Relaxed structures from a DFT study of these cases:
- bis(ethylcyclopentadienyl)ruthenium adsorbed on 4H-SiC(0001), with one H on each top Si atom
- the reaction Si-H* + Ru(EtCp)2 → Si-Ru(EtCp)* + EtCpH (Ru(EtCp)2 = bis(ethylcyclopentadienyl)ruthenium) on 4H-SiC(0001), with one H on each top Si atom

They can include metastable forms and reference structures, such as a clean host or a free molecule. Learned potentials proposed many of the starting structures, and made any amorphous part.

A slab (C55H32RuSi48), relaxed in r2SCAN+rVV10 with the first 36 atoms held:
136
Lattice="10.6518 0 0 -5.3259 9.2248 0 0 0 32.5" pbc="T T F"
H 0 0 6
H 5.326 0 6
H 2.663 1.537 6
H 7.989 1.537 6
H 0 3.075 6
H 5.326 3.075 6
H -2.663 4.612 6
H 2.663 4.612 6
H 0 6.15 6
H 5.326 6.15 6
H -2.663 7.687 6
H 2.663 7.687 6
C 0 0 7.098
C 5.326 0 7.098
C 2.663 1.537 7.098
C 7.989 1.537 7.098
C 0 3.075 7.098
C 5.326 3.075 7.098
C -2.663 4.612 7.098
C 2.663 4.612 7.098
C 0 6.15 7.098
C 5.326 6.15 7.098
C -2.663 7.687 7.098
C 2.663 7.687 7.098
Si 3.551 0 7.729
Si 8.876 0 7.729
Si 0.888 1.537 7.729
Si 6.214 1.537 7.729
Si -1.775 3.075 7.729
Si 3.551 3.075 7.729
Si 0.888 4.612 7.729
Si 6.214 4.612 7.729
Si -1.775 6.15 7.729
Si 3.551 6.15 7.729
Si -4.438 7.687 7.729
Si 0.888 7.687 7.729
C 3.555 0.006 9.615
C 0.888 1.536 9.628
C 6.216 1.535 9.615
C 3.549 3.076 9.614
C 8.877 3.072 9.615
C 0.88 4.611 9.614
C 6.214 4.612 9.614
C 3.548 6.15 9.614
C -1.775 6.152 9.615
C -4.436 7.689 9.614
C 0.889 7.687 9.628
C 3.553 9.22 9.619
Si 7.992 1.532 10.243
Si 5.326 3.072 10.237
Si -2.66 4.611 10.237
Si 2.654 4.613 10.236
Si 5.324 6.153 10.238
Si -2.659 7.696 10.237
Si 5.328 0.004 10.253
Si 2.667 1.54 10.252
Si -0.004 3.075 10.253
Si -0.003 6.147 10.252
Si 2.669 7.685 10.258
Si 5.326 9.219 10.257
C 5.33 0.008 12.145
C 2.671 1.543 12.144
C 7.995 1.528 12.123
C -0.008 3.075 12.145
C 5.327 3.072 12.113
C -2.661 4.611 12.114
C 2.647 4.614 12.109
C -0.007 6.146 12.143
C 5.326 6.15 12.112
C -2.656 7.702 12.109
C 2.673 7.681 12.151
C 5.326 9.213 12.15
Si 7.105 3.069 12.731
Si 4.426 4.613 12.72
Si -3.545 6.162 12.721
Si 1.78 0.003 12.768
Si 9.765 1.529 12.773
Si 4.448 1.552 12.788
Si 1.772 3.078 12.765
Si -0.904 4.612 12.787
Si 1.771 6.147 12.768
Si -0.887 7.693 12.765
Si 4.453 7.662 12.811
Si 1.783 9.22 12.773
C 7.108 3.065 14.607
C 4.404 4.606 14.569
C -3.529 6.176 14.571
C 1.785 0.007 14.663
C 9.765 1.522 14.668
C 4.461 1.571 14.72
C 1.763 3.076 14.658
C -0.925 4.61 14.718
C 1.765 6.146 14.664
C 4.47 7.632 14.744
C -0.881 7.699 14.659
C 1.788 9.218 14.669
Si 5.359 3.171 15.249
Si 2.668 4.609 15.247
Si 7.893 4.632 15.242
Si -2.662 7.682 15.244
Si 5.339 0.004 15.29
Si 2.663 1.549 15.286
Si 7.989 1.54 15.264
Si -0.008 3.065 15.287
Si -0.008 6.156 15.285
Si 2.674 7.671 15.294
Si -5.316 9.206 15.295
Si 5.401 6.016 15.378
H 2.692 4.6 16.74
H -2.663 7.658 16.736
H 0.035 0.035 16.789
H 2.633 1.55 16.78
H 7.973 1.572 16.757
H 0.016 3.041 16.78
H 7.783 4.568 16.84
H 0.003 6.18 16.78
H 2.611 7.678 16.787
H 0.02 9.199 16.783
H 5.498 3.205 16.851
Ru 6.083 4.815 17.371
H 3.818 6.292 18.438
H 6.267 7.483 18.544
H -1.405 3.978 18.611
C 4.747 5.829 18.73
H -1.877 6.479 18.753
C 6.04 6.455 18.781
H 4.131 3.739 19.218
C 4.916 4.481 19.171
C 6.982 5.49 19.278
C -1.322 4.545 19.54
C -2.22 5.773 19.515
C 6.28 4.281 19.557
H -0.279 4.837 19.664
H 6.702 3.372 19.953
H -1.581 3.877 20.364
H -2.142 6.305 20.471

A slab (C62H42RuSi48), relaxed in r2SCAN+rVV10 with the first 36 atoms held:
153
Lattice="10.6518 0 0 -5.3259 9.2248 0 0 0 32.5" pbc="T T F"
H 0 0 6
H 5.326 0 6
H 2.663 1.537 6
H 7.989 1.537 6
H 0 3.075 6
H 5.326 3.075 6
H -2.663 4.612 6
H 2.663 4.612 6
H 0 6.15 6
H 5.326 6.15 6
H -2.663 7.687 6
H 2.663 7.687 6
C 0 0 7.098
C 5.326 0 7.098
C 2.663 1.537 7.098
C 7.989 1.537 7.098
C 0 3.075 7.098
C 5.326 3.075 7.098
C -2.663 4.612 7.098
C 2.663 4.612 7.098
C 0 6.15 7.098
C 5.326 6.15 7.098
C -2.663 7.687 7.098
C 2.663 7.687 7.098
Si 3.551 0 7.729
Si 8.877 0 7.729
Si 0.888 1.537 7.729
Si 6.214 1.537 7.729
Si -1.775 3.075 7.729
Si 3.551 3.075 7.729
Si 0.888 4.612 7.729
Si 6.213 4.612 7.729
Si -1.775 6.15 7.729
Si 3.551 6.15 7.729
Si -4.438 7.687 7.729
Si 0.888 7.687 7.729
C 3.551 0 9.616
C 8.877 0 9.616
C 0.888 1.537 9.617
C 6.213 1.538 9.617
C -1.776 3.075 9.616
C 3.551 3.075 9.617
C 0.888 4.612 9.616
C 6.213 4.613 9.617
C -1.775 6.15 9.616
C 3.551 6.15 9.617
C -4.438 7.687 9.617
C 0.888 7.687 9.617
Si 0 0 10.246
Si 5.326 0 10.246
Si 2.663 1.537 10.245
Si 7.989 1.537 10.245
Si 0 3.075 10.245
Si 5.326 3.075 10.246
Si -2.663 4.613 10.245
Si 2.663 4.612 10.245
Si 0 6.15 10.246
Si 5.326 6.15 10.246
Si -2.663 7.687 10.246
Si 2.663 7.687 10.246
C 0 0 12.129
C 5.326 0 12.129
C 2.663 1.537 12.129
C 7.989 1.537 12.128
C -0.001 3.075 12.128
C 5.326 3.075 12.129
C -2.663 4.613 12.128
C 2.663 4.612 12.128
C 0 6.15 12.129
C 5.326 6.15 12.129
C -2.663 7.687 12.129
C 2.663 7.688 12.13
Si 1.775 -0.001 12.763
Si 7.101 0.001 12.764
Si -0.888 1.537 12.764
Si 4.438 1.538 12.764
Si 1.775 3.075 12.762
Si 7.102 3.075 12.762
Si -0.888 4.612 12.763
Si 4.438 4.613 12.763
Si -3.551 6.15 12.764
Si 1.776 6.15 12.764
Si -0.888 7.688 12.764
Si 4.438 7.688 12.765
C 7.1 0.001 14.656
C -0.888 1.538 14.657
C 4.438 1.539 14.658
C 1.774 3.074 14.652
C 7.104 3.075 14.653
C -0.888 4.613 14.655
C 4.438 4.613 14.655
C -3.551 6.15 14.658
C 1.776 6.149 14.656
C -0.888 7.688 14.656
C 4.438 7.688 14.657
C -3.551 9.223 14.655
Si 0 0 15.274
Si 5.325 0.001 15.276
Si 2.661 1.537 15.269
Si 7.988 1.538 15.273
Si 0 3.075 15.271
Si 5.329 3.078 15.268
Si -2.662 4.612 15.273
Si 2.662 4.609 15.272
Si 0 6.15 15.271
Si 5.325 6.15 15.275
Si -2.663 7.687 15.274
Si 2.661 7.689 15.272
H 0.001 0.001 16.764
H 5.323 0.003 16.767
H 2.651 1.534 16.759
H 7.987 1.54 16.764
H 0.002 3.078 16.763
H 5.348 3.088 16.757
H -2.661 4.611 16.765
H 2.659 4.591 16.762
H -0.001 6.148 16.759
H 5.325 6.149 16.767
H -2.662 7.687 16.765
H 2.656 7.697 16.762
H 4.035 2.526 18.361
H 3.296 6.1 18.384
H 0.776 5.03 18.772
H 1.329 2.357 18.892
H 0.466 7.534 18.885
H -3.129 9.221 18.88
H -1.056 6.684 19.176
H 0.479 0.037 19.303
C 4.054 2.534 19.439
C 3.263 6.075 19.463
C 1.478 0.331 19.631
C -0.053 6.861 19.571
C 0.72 5.549 19.734
C 1.571 1.846 19.831
H 6.188 3.036 19.909
H 5.365 6.592 20.042
C 2.93 2.269 20.285
C 5.193 2.802 20.258
C 2.103 5.778 20.25
C 4.359 6.335 20.34
H 0.182 4.884 20.415
H -0.15 7.378 20.528
H 0.825 2.171 20.562
H -3.625 9.029 20.561
Ru 3.653 4.295 20.653
C 3.39 2.372 21.637
C 4.781 2.701 21.622
C 2.498 5.864 21.624
C 3.884 6.204 21.681
H 2.783 2.224 22.518
H 5.409 2.848 22.487
H 1.849 5.699 22.473
H 4.47 6.339 22.577
